Relaxed surfaces of FePSi6Ge16O48 (C2)

Miller indices refer to the conventional cell with roughly a = 17.2 Å, b = 9.9 Å, c = 11.2 Å, beta = 90.0°. A slab's termination, or an adsorbate's site, needn't be the most stable one. Unless it was free, the lattice is the bulk crystal's, which may come from another functional.

A (100) slab (2 Fe, 32 Ge, 96 O, 2 P and 12 Si atoms, net moment 10 μB), relaxed in r2SCAN with the first 76 atoms held:
144
Lattice="9.9652 0 0 0 11.1579 0 0 0 31.2992" pbc="T T F"
P 2.607 5.569 11.346
Si 7.777 5.569 11.346
Fe 2.745 11.148 11.346
Si 7.728 11.148 11.346
O 6.84 4.309 11.769
O 1.691 9.681 11.802
O 6.803 9.893 11.806
O 1.715 4.444 11.901
O 3.512 6.156 12.435
O 8.682 0.516 12.545
O 8.7 6.085 12.576
O 3.876 0.522 12.717
O 4.499 8.785 12.944
O 9.614 3.191 13.016
O 4.523 3.326 13.064
O 9.501 8.765 13.065
Si 1.075 9.277 13.208
Si 1.141 3.73 13.307
Ge 6.18 3.776 13.282
Ge 6.111 9.368 13.307
Ge 8.667 1.854 13.646
Ge 3.531 7.527 13.629
Ge 3.687 1.906 13.692
Ge 8.585 7.433 13.691
O 2.049 2.514 13.808
O 7.052 2.426 13.942
O 1.894 7.996 13.859
O 6.95 7.973 13.946
O 1.183 10.538 14.243
O 1.167 4.961 14.351
O 6.287 5.148 14.363
O 6.251 10.705 14.418
O 4.128 6.905 15.122
O 9.25 1.316 15.193
O 9.171 6.875 15.235
O 4.209 1.468 15.309
Ge 5.186 5.607 15.622
Ge 0.221 11.046 15.593
Ge 5.204 0.088 15.706
Ge 0.204 5.527 15.677
O 9.192 9.666 15.99
O 4.188 4.259 16.065
O 4.267 9.818 16.106
O 9.11 4.23 16.177
O 1.268 0.429 16.881
O 1.305 5.986 16.936
O 6.15 6.173 16.948
O 6.166 0.596 17.056
O 6.877 3.138 17.44
O 1.968 3.162 17.353
O 2.069 8.708 17.357
O 7.032 8.62 17.491
Ge 3.602 3.701 17.608
Ge 8.669 9.228 17.607
Ge 8.514 3.607 17.67
Ge 3.685 9.28 17.653
Ge 1.128 1.766 17.992
Ge 1.197 7.358 18.017
Si 6.124 7.404 17.993
Si 6.057 1.857 18.091
O 4.518 2.369 18.234
O 9.506 7.808 18.235
O 4.631 7.943 18.283
O 9.481 2.349 18.356
O 8.858 10.612 18.582
O 3.717 5.049 18.723
O 3.7 10.618 18.754
O 8.495 4.978 18.864
O 6.698 6.69 19.398
O 1.821 1.241 19.493
O 6.674 1.453 19.497
O 1.858 6.826 19.53
Si 2.794 5.565 19.953
P 7.59 5.565 19.953
Si 2.745 11.144 19.953
Fe 7.728 11.144 19.953
O 3.011 9.701 7.092
O 8.155 4.613 7.363
O 4.81 4.054 7.705
O 1.556 1.138 7.836
O 0.159 9.931 7.814
Ge 1.765 10.61 7.981
Ge 6.514 4.475 8.061
O 6.123 6.168 8.286
O 5.82 0.409 8.368
O 0.634 5.638 8.414
O 2.436 7.49 8.52
O 7.567 8.604 8.492
Ge 3.535 8.856 8.584
O 2.251 3.408 8.732
Ge 9.326 4.437 8.679
O 9.82 2.806 9.038
Si 1.337 2.128 9.13
Ge 3.881 3.675 9.148
Ge 9.04 9.336 9.054
O 6.925 3.196 9.157
Si 1.11 6.936 9.244
Ge 6.464 7.521 9.297
Ge 6.031 1.644 9.449
O 4.961 8.426 9.42
O 2.733 10.194 9.504
O 9.93 7.97 9.671
O 4.502 2.389 10.1
O 8.727 5.135 10.152
O 8.737 10.606 10.185
O 3.592 5.093 10.274
O 1.706 1.358 10.502
O 1.639 6.6 10.799
O 6.877 6.878 10.873
O 6.832 1.255 10.973
O 1.849 9.879 20.326
O 1.895 4.256 20.426
O 6.621 4.534 20.5
O 6.689 9.776 20.797
O 8.574 6.041 21.025
O 3.755 0.528 21.115
O 3.745 5.999 21.147
O 9.484 8.745 21.199
O 4.947 3.164 21.629
O 7.715 0.94 21.795
O 9.943 2.708 21.879
Ge 1.049 9.49 21.85
Ge 1.481 3.613 22.002
Si 6.092 4.198 22.055
O 1.942 7.938 22.143
Ge 4.057 1.798 22.245
Ge 8.864 7.459 22.152
Si 6.319 9.007 22.169
O 4.837 8.328 22.261
Ge 4.343 6.697 22.62
O 7.233 7.726 22.568
Ge 8.518 2.278 22.715
O 2.584 2.531 22.807
O 7.418 3.644 22.779
O 5.617 5.496 22.885
O 0.837 10.725 22.931
O 1.141 4.966 23.013
Ge 1.532 6.659 23.239
Ge 6.748 0.524 23.318
O 5.141 1.203 23.485
O 6.539 9.996 23.464
O 9.793 7.08 23.594
O 3.172 6.521 23.936
O 7.994 1.433 24.207

A (100) slab (2 Fe, 32 Ge, 96 O, 2 P and 12 Si atoms, net moment 10 μB), relaxed in r2SCAN with the first 76 atoms held:
144
Lattice="9.9652 0 0 0 11.1579 0 0 0 31.4679" pbc="T T F"
P 2.607 5.569 11.43
Si 7.777 5.569 11.43
Fe 2.745 11.148 11.43
Si 7.728 11.148 11.43
O 6.84 4.309 11.854
O 1.691 9.681 11.887
O 6.803 9.893 11.89
O 1.715 4.444 11.985
O 3.512 6.156 12.52
O 8.682 0.516 12.629
O 8.7 6.085 12.66
O 3.876 0.522 12.801
O 4.499 8.785 13.028
O 9.614 3.191 13.101
O 4.523 3.326 13.149
O 9.501 8.765 13.15
Si 1.075 9.277 13.292
Si 1.141 3.73 13.391
Ge 6.18 3.776 13.366
Ge 6.111 9.368 13.391
Ge 8.667 1.854 13.731
Ge 3.531 7.527 13.713
Ge 3.687 1.906 13.776
Ge 8.585 7.433 13.776
O 2.049 2.514 13.893
O 1.894 7.996 13.943
O 7.052 2.426 14.027
O 6.95 7.973 14.031
O 1.183 10.538 14.327
O 1.167 4.961 14.436
O 6.287 5.148 14.447
O 6.251 10.705 14.503
O 4.128 6.905 15.207
O 9.25 1.316 15.277
O 9.171 6.875 15.319
O 4.209 1.468 15.394
Ge 5.186 5.607 15.706
Ge 0.221 11.046 15.677
Ge 5.204 0.088 15.791
Ge 0.204 5.527 15.761
O 4.188 4.259 16.149
O 9.192 9.666 16.074
O 4.267 9.818 16.191
O 9.11 4.23 16.261
O 1.268 0.429 16.965
O 1.305 5.986 17.02
O 6.15 6.173 17.032
O 6.166 0.596 17.141
O 1.968 3.162 17.437
O 2.069 8.708 17.441
O 6.877 3.138 17.524
O 7.032 8.62 17.575
Ge 3.602 3.701 17.692
Ge 8.669 9.228 17.692
Ge 3.685 9.28 17.737
Ge 8.514 3.607 17.755
Ge 1.128 1.766 18.077
Ge 1.197 7.358 18.102
Si 6.124 7.404 18.077
Si 6.057 1.857 18.176
O 4.518 2.369 18.318
O 9.506 7.808 18.319
O 9.481 2.349 18.44
O 4.631 7.943 18.367
O 8.858 10.612 18.667
O 3.717 5.049 18.808
O 3.7 10.618 18.839
O 8.495 4.978 18.948
O 6.698 6.69 19.482
O 1.821 1.241 19.578
O 6.674 1.453 19.581
O 1.858 6.826 19.614
Si 2.794 5.565 20.038
P 7.59 5.565 20.038
Si 2.745 11.144 20.038
Fe 7.728 11.144 20.038
Ge 6.037 10.473 6.944
Ge 6.022 4.831 7.068
O 4.545 9.594 7.432
O 4.381 4.442 7.772
O 9.732 5.185 7.927
O 9.819 10.728 7.943
O 6.238 0.765 8.05
O 6.622 6.258 8.012
O 2.25 2.68 8.616
O 0.988 5.627 8.627
O 2.39 8.034 8.626
O 7.411 8.933 8.607
O 1.029 0.1 8.674
O 7.252 3.405 8.662
Ge 3.797 9.108 8.938
Ge 8.924 3.96 9.037
Ge 3.66 3.595 9.08
Ge 9.027 9.534 9.07
O 9.693 2.415 9.207
Ge 6.505 7.486 9.224
Ge 6.348 1.938 9.3
Si 1.223 7.163 9.296
Si 1.164 1.664 9.358
O 9.831 8.01 9.407
O 4.903 7.95 9.673
O 4.814 2.557 9.861
O 3.616 10.485 9.932
O 3.446 4.931 10.322
O 8.84 10.526 10.444
O 8.903 4.91 10.465
O 6.976 1.266 10.781
O 1.676 1.422 10.846
O 1.735 6.694 10.834
O 7.053 6.838 10.759
O 6.717 4.44 20.634
O 6.659 9.712 20.622
O 2.07 4.296 20.709
O 1.993 9.868 20.687
O 3.857 0.609 21.024
O 3.921 6.224 21.003
O 8.428 6.203 21.146
O 8.599 0.649 21.536
O 9.797 8.578 21.607
O 9.886 3.184 21.795
O 4.848 3.124 22.061
Si 6.146 9.47 22.109
Ge 1.522 3.648 22.244
Si 6.205 3.972 22.172
Ge 1.366 9.196 22.167
O 4.711 8.719 22.26
Ge 4.044 1.6 22.398
Ge 3.941 7.174 22.431
Ge 8.642 7.539 22.388
Ge 8.779 2.026 22.529
O 7.372 3.1 22.842
O 5.971 5.507 22.841
O 2.27 7.729 22.806
O 6.012 11.034 22.794
O 2.429 2.201 22.861
O 7.232 8.454 22.852
O 1.255 10.369 23.418
O 4.836 0.406 23.524
O 1.639 4.876 23.455
O 4.75 5.949 23.541
O 9.363 6.692 23.695
O 9.527 1.54 24.036
Ge 1.039 6.303 24.4
Ge 1.054 0.661 24.524

A (201) slab (2 Fe, 32 Ge, 96 O, 2 P and 12 Si atoms, net moment 8 μB), relaxed in r2SCAN with the first 63 atoms held:
144
Lattice="9.9652 0 0 -4.9826 14.0956 0 0 0 27.7546" pbc="T T F"
O 1.691 7.396 11.938
O 4.188 0.499 12.003
Ge -3.854 11.443 12.007
O 9.11 0.407 12.074
Ge -1.38 4.462 12.062
Ge 3.531 4.575 12.07
O 6.803 7.561 12.071
Si 1.075 11.455 12.141
O 4.499 5.989 12.295
O -0.464 5.899 12.379
O -3.015 12.939 12.353
O 1.894 12.867 12.408
Ge 0.204 1.74 12.47
Ge 5.186 1.837 12.476
O 1.894 4.806 12.539
Si -2.238 8.836 12.473
Fe 2.745 8.836 12.473
O 6.95 4.733 12.593
O -0.464 11.774 12.567
O 4.499 11.683 12.651
Si 1.075 6.217 12.805
O -0.795 3.078 12.943
O 4.128 3.169 12.872
Ge 6.111 6.229 12.939
O -3.162 10.111 12.875
Ge 3.531 13.098 12.876
Ge -1.38 13.211 12.884
O 1.691 10.277 13.008
O 1.305 1.335 13.748
O -1.283 8.52 13.744
O 6.15 1.476 13.871
O 3.876 8.42 13.883
O 1.183 6.584 14.395
O 6.251 6.609 14.635
O -1.265 13.597 14.591
O 3.512 13.455 14.659
O -0.773 4.827 15.245
Ge 1.197 1.761 15.442
O 4.267 4.876 15.431
Ge -1.298 8.907 15.432
O -3.125 11.997 15.445
Si 6.124 1.812 15.45
Ge 3.687 8.921 15.501
O 1.715 12.024 15.632
O 2.069 3.233 15.743
O 7.032 3.082 15.795
Ge 0.221 6.162 15.774
O -0.351 10.351 15.75
O -0.46 1.984 15.889
O 4.523 10.428 15.871
Si -2.188 13.254 15.88
P 2.607 13.254 15.88
O 4.631 2.062 16.009
Ge 5.204 6.251 15.986
O -2.913 9.179 16.016
O 2.049 9.331 15.964
O 6.698 0.389 16.127
O 1.858 0.416 16.314
Ge 3.685 3.506 16.327
Ge 8.669 3.492 16.259
O -0.715 7.537 16.329
Si 1.141 10.601 16.309
Ge 6.18 10.652 16.318
O -0.8 13.231 7.404
O 0.424 12.516 7.84
O 3.285 4.933 7.971
O 4.72 12.935 8.004
O 7.443 5.716 8.08
O 4.056 10.208 8.531
O 4.718 7.442 8.558
O -0.671 10.063 8.642
O 6.718 3.247 8.688
O 7.116 0.445 8.835
Ge 3.653 0.011 8.889
O 2.035 0.627 8.94
O 1.598 3.307 8.929
Ge 6.304 6.842 8.897
Ge 3.785 14.054 9.043
O 4.554 1.475 9.137
O -2.807 8.351 9.074
O -0.374 1.498 9.184
P 2.599 4.501 9.17
Si 7.288 4.616 9.316
Ge -0.058 11.566 9.292
Ge 4.704 11.643 9.253
O 2.219 8.234 9.355
Ge 6.222 1.793 9.479
Si 1.167 1.853 9.542
Ge 3.92 8.725 9.467
Ge -1.228 8.751 9.621
O -0.187 7.352 9.769
O 1.685 5.615 9.874
O -1.181 12.739 9.994
O 6.206 5.568 10.144
Si 1.357 7.172 10.139
O -1.42 4.27 10.31
O -3.871 11.225 10.252
O 3.698 12.734 10.252
O 3.522 4.068 10.366
O 1.111 11.145 10.516
O 1.282 2.033 11.144
O 4.148 8.988 11.137
O 6.358 2.111 11.203
O -1.285 9.297 11.262
O 4.116 7.566 16.64
O 1.305 5.755 17.06
O -1.162 12.973 17.109
O 3.542 13.064 17.083
O 6.265 5.957 17.31
O -1.328 3.827 17.935
O 1.099 10.833 17.924
O -3.726 11.301 17.916
O 1.272 2.499 18.054
O 3.586 3.764 18.067
O -1.355 9.471 18.108
Ge 3.813 7.88 18.612
O 4.299 9.491 18.646
Ge 1.115 6.27 18.735
Ge -1.208 13.408 18.8
O 2.121 7.707 18.878
Ge 3.732 13.303 18.9
Si 2.253 3.465 18.992
Si 6.216 6.15 18.963
Ge -0.242 10.498 19.043
O 4.745 0.742 19.113
O -0.483 6.684 19.201
O -2.849 13.774 19.247
O 9.567 0.694 19.291
Ge 1.281 1.186 19.255
Fe 7.46 3.249 19.254
O 4.629 6.528 19.262
O 2.072 13.683 19.266
Si 6.314 1.031 19.386
O 6.999 7.512 19.388
Ge -1.385 8.206 19.37
Ge 5.522 10.643 19.405
O 1.691 4.864 19.581
O 6.611 4.837 19.719
O 4.296 11.938 19.739
O -0.656 12.048 19.717
O 2.251 2.356 20.231
O -0.259 9.254 20.325
O 6.799 2.028 20.516
O -3.371 10.089 20.528
